Relaxed structures from a DFT study of C on Si's site next to a vacancy of O in SiO2 (P3221)

They can include metastable forms, forms that only their symmetry keeps from distorting, and reference structures, such as a clean host or a free molecule. Many lattices were held, and may come from another functional. Learned potentials proposed many of the starting structures, and made any amorphous part.

A supercell with the defect (1 C, 95 O and 47 Si atoms, charge +2), relaxed in r2SCAN:
143
Lattice="-12.2981 4.2602 0 -2.4596 -12.7805 0 7.3788 4.2602 10.8321" pbc="T T T"
Si -6.065 -10.486 0.003
Si -6.032 -2.07 0.046
Si -10.979 -2.027 0.022
Si -1.112 -2.011 0.051
O -2.154 -6.241 0.386
O -4.565 -10.296 0.559
O -7.047 -6.048 0.617
O -12.009 -5.893 0.624
O -4.5 -1.95 0.633
O -9.495 -1.828 0.619
O -11.969 2.724 0.556
O -7.052 2.478 0.728
O -9.554 1.702 1.065
O -2.118 -11.018 1.151
O -4.593 -6.811 1.155
O -9.536 -6.664 1.162
O -11.987 -2.42 1.234
O -4.557 1.833 1.221
O -7.028 -2.468 1.263
O -1.933 -2.654 1.482
Si -1.228 -6.5 1.679
Si -10.962 2.119 1.696
Si -3.583 -10.748 1.765
Si -6.052 -6.541 1.794
Si -11.001 -6.411 1.781
Si -8.515 -2.176 1.847
Si -3.607 -2.271 1.919
Si -6.016 2.023 1.882
O 0.52 -3.451 2.229
O -11.51 -7.793 2.428
O -1.662 0.667 2.44
O -6.599 -7.89 2.479
O -1.666 -7.783 2.529
O -6.452 0.617 2.544
O -1.406 -5.167 2.616
O -4.01 -3.653 2.603
Si -1.002 -3.636 2.691
O -9.099 -3.446 2.669
O -3.533 -9.606 2.902
O -5.957 -5.391 2.932
O -3.524 -1.056 2.945
O 1.454 -1.106 2.911
O -8.5 -0.964 2.9
O -10.944 -5.283 2.963
O -6.005 3.148 3.038
Si -2.637 -8.48 3.618
Si -7.513 0.073 3.635
Si -2.616 0.12 3.618
Si -9.971 4.338 3.582
Si -7.539 -8.472 3.659
Si -5.061 -4.29 3.677
Si -9.997 -4.241 3.713
O -1.346 -2.988 4.093
O -6.007 -3.109 4.228
O 1.329 1.183 4.198
O -8.417 1.266 4.223
O -3.563 1.256 4.241
O -3.628 -7.384 4.265
O -8.488 -7.311 4.264
O 1.199 -7.484 4.585
O -1.714 -9.109 4.79
O -1.709 -0.508 4.801
O -9.052 3.749 4.774
O -9.11 -4.858 4.895
O -4.177 -4.901 4.88
O -6.735 -0.66 4.85
O -4.162 3.732 4.86
Si -6.147 -2.04 5.432
Si -1.241 -1.948 5.353
Si 1.273 2.269 5.392
Si -8.526 2.361 5.407
Si -8.542 -6.264 5.487
Si -3.639 -6.307 5.462
Si -3.632 2.331 5.459
C 1.393 -6.934 5.733
O 0.262 -1.876 5.912
O -2.119 -6.131 6.022
O 2.756 2.499 6.012
O -7.071 -6.011 6.098
O -9.718 -2.294 6.055
O -4.723 -1.773 6.125
O -7.085 2.595 6.088
O -2.169 2.561 6.099
O 0.427 -6.725 6.538
O -7.179 -2.672 6.521
O -2.217 -2.489 6.51
O 2.74 -2.45 6.526
O 0.292 1.734 6.557
O -4.639 1.772 6.597
O -4.601 -6.799 6.661
O -7.087 6.019 6.653
Si 1.26 -2.26 7.133
Si -1.131 -6.563 7.203
Si -3.649 -2.277 7.227
Si -6.106 2.007 7.231
Si -1.151 2.007 7.229
Si 3.71 1.976 7.212
Si -6.077 -6.533 7.268
Si -8.56 -2.489 7.293
O -4.109 -3.692 7.847
O 0.776 -3.642 7.809
O -6.687 0.611 7.801
O 3.169 0.607 7.85
O -1.498 -7.974 7.863
O -1.729 0.643 7.855
O -4.204 4.887 7.9
O 3.297 -8.064 8.092
O 3.732 -5.45 8.215
O -1.015 -5.431 8.322
O 1.25 -1.116 8.277
O -5.996 -5.425 8.44
O -3.543 -1.177 8.402
O -6.03 3.079 8.443
O -0.98 3.106 8.406
O 3.715 3.113 8.373
Si -7.635 -0.055 8.923
Si -5.022 -4.286 9.04
Si -0.133 -4.246 8.998
Si -2.624 -0.009 9.031
Si 2.227 -0.049 8.988
Si -0.01 4.217 9.042
Si 2.175 -8.604 9.143
Si -5.08 4.212 9.069
O 3.639 -3.244 9.556
O -0.912 5.409 9.643
O 1.293 -7.376 9.681
O -5.941 -3.124 9.67
O -1.101 -3.137 9.657
O -3.591 1.089 9.717
O 1.324 1.071 9.722
O -6.018 5.326 9.816
O -6.709 -0.675 10.092
O 3.176 -0.725 10.11
O -4.065 -4.895 10.192
O 0.802 -4.855 10.165
O -1.629 -0.603 10.158
O -4.094 3.623 10.199
O 0.914 3.602 10.226
O 5.377 3.48 10.413
Si 3.693 -2.125 10.717
Si -6.068 -1.976 10.797
Si -1.136 -1.992 10.808
Si -1.078 6.499 10.82
